Relaxed crystal structures

Zr3Au2C2 (R-3m), relaxed in r2SCAN:
{"group": "R-3m", "cell": {"a": 3.372, "c": 34.668}, "sites": [["Zr", "3a", 0, 0, 0], ["Zr", "6c", 0, 0, 0.4079], ["Au", "6c", 0, 0, 0.1364], ["C", "6c", 0, 0, 0.2926]]}

Zr6Au3C4 (P63/mmc), relaxed in r2SCAN:
{"group": "P6_3/mmc", "cell": {"a": 3.366, "c": 42.428}, "sites": [["Au", "4f", "1/3", "2/3", 0.0249], ["Zr", "4e", 0, 0, 0.0754], ["C", "4f", "2/3", "1/3", 0.103], ["Zr", "4f", "1/3", "2/3", 0.1365], ["C", "4e", 0, 0, 0.1695], ["Zr", "4f", "2/3", "1/3", 0.1977], ["Au", "2c", "1/3", "2/3", 0.25]]}

Zr6Au3C4 (R-3m), relaxed in r2SCAN:
{"group": "R-3m", "cell": {"a": 3.37, "c": 63.553}, "sites": [["Au", "3a", 0, 0, 0], ["Zr", "6c", 0, 0, 0.0757], ["Au", "6c", 0, 0, 0.1501], ["C", "6c", 0, 0, 0.2354], ["Zr", "6c", 0, 0, 0.2984], ["C", "6c", 0, 0, 0.3867], ["Zr", "6c", 0, 0, 0.4496]]}

Zr6Au3C4 (R-3m), relaxed in PBEsol:
{"group": "R-3m", "cell": {"a": 3.333, "c": 63.143}, "sites": [["Au", "3a", 0, 0, 0], ["Zr", "6c", 0, 0, 0.0756], ["Au", "6c", 0, 0, 0.1502], ["C", "6c", 0, 0, 0.2356], ["Zr", "6c", 0, 0, 0.2984], ["C", "6c", 0, 0, 0.3868], ["Zr", "6c", 0, 0, 0.4496]]}

Zr9Au4C6 (R-3m), relaxed in r2SCAN:
{"group": "R-3m", "cell": {"a": 3.367, "c": 92.566}, "sites": [["Zr", "3a", 0, 0, 0], ["Au", "6c", 0, 0, 0.0521], ["Zr", "6c", 0, 0, 0.1041], ["Au", "6c", 0, 0, 0.1553], ["C", "6c", 0, 0, 0.214], ["Zr", "6c", 0, 0, 0.2572], ["C", "6c", 0, 0, 0.3181], ["Zr", "6c", 0, 0, 0.3614], ["C", "6c", 0, 0, 0.4222], ["Zr", "6c", 0, 0, 0.4654]]}

Zr9Sn4C6 (R-3m), relaxed in r2SCAN:
{"group": "R-3m", "cell": {"a": 3.377, "c": 97.518}, "sites": [["Zr", "3a", 0, 0, 0], ["Sn", "6c", 0, 0, 0.0512], ["Zr", "6c", 0, 0, 0.1024], ["Sn", "6c", 0, 0, 0.1537], ["C", "6c", 0, 0, 0.2165], ["Zr", "6c", 0, 0, 0.2572], ["Zr", "6c", 0, 0, 0.307], ["C", "6c", 0, 0, 0.3477], ["C", "6c", 0, 0, 0.4214], ["Zr", "6c", 0, 0, 0.4621]]}

Zr3Pb2C2 (R-3m), relaxed in PBEsol:
{"group": "R-3m", "cell": {"a": 3.378, "c": 38.346}, "sites": [["Zr", "3a", 0, 0, 0], ["Zr", "6c", 0, 0, 0.3991], ["Pb", "6c", 0, 0, 0.1313], ["C", "6c", 0, 0, 0.2972]]}

Zr12Pb5C8 (P63/mmc), relaxed in PBEsol:
{"group": "P6_3/mmc", "cell": {"a": 3.364, "c": 85.789}, "sites": [["Pb", "4f", "1/3", "2/3", 0.0159], ["Zr", "4e", 0, 0, 0.0453], ["C", "4f", "2/3", "1/3", 0.0586], ["Zr", "4f", "1/3", "2/3", 0.0748], ["C", "4e", 0, 0, 0.0909], ["Zr", "4f", "2/3", "1/3", 0.1043], ["Pb", "4f", "1/3", "2/3", 0.1332], ["Zr", "4f", "2/3", "1/3", 0.1621], ["C", "4e", 0, 0, 0.1754], ["Zr", "4f", "1/3", "2/3", 0.1916], ["C", "4f", "2/3", "1/3", 0.2077], ["Zr", "4e", 0, 0, 0.221], ["Pb", "2c", "1/3", "2/3", 0.25]]}

Zr12Pb5C8 (P63/mmc), relaxed in r2SCAN:
{"group": "P6_3/mmc", "cell": {"a": 3.389, "c": 87.436}, "sites": [["Pb", "4f", "1/3", "2/3", 0.0173], ["Zr", "4e", 0, 0, 0.0472], ["C", "4f", "2/3", "1/3", 0.0604], ["Zr", "4f", "1/3", "2/3", 0.0764], ["C", "4e", 0, 0, 0.0926], ["Zr", "4f", "2/3", "1/3", 0.1056], ["Pb", "4f", "1/3", "2/3", 0.1343], ["Zr", "4f", "2/3", "1/3", 0.163], ["C", "4e", 0, 0, 0.1761], ["Zr", "4f", "1/3", "2/3", 0.1922], ["C", "4f", "2/3", "1/3", 0.2082], ["Zr", "4e", 0, 0, 0.2213], ["Pb", "2c", "1/3", "2/3", 0.25]]}

Zr9Au4C6 (I4/mmm), relaxed in r2SCAN:
{"group": "I4/mmm", "cell": {"a": 3.393, "c": 51.187}, "sites": [["Zr", "2a", 0, 0, 0], ["Au", "4e", 0, 0, 0.4693], ["Au", "4e", 0, 0, 0.0618], ["Zr", "4e", 0, 0, 0.4086], ["C", "4e", 0, 0, 0.3654], ["Zr", "4e", 0, 0, 0.1379], ["Zr", "4e", 0, 0, 0.3176], ["C", "4e", 0, 0, 0.1808], ["C", "4e", 0, 0, 0.273], ["Zr", "4e", 0, 0, 0.2275]]}
